Relaxed structures from a DFT study of a free-standing 0.39 nm thick (100) film of Pt (Fm-3m); 2 atomic layers

They can include metastable forms, forms that only their symmetry keeps from distorting, and reference structures, such as a clean host or a free molecule. Many lattices were held, and may come from another functional.

A film (2 Pt atoms), relaxed in PBEsol:
2
Lattice="2.7698 0 0 0 2.7698 0 0 0 17" pbc="T T F"
Pt 1.385 1.385 7.571
Pt 0 0 9.429
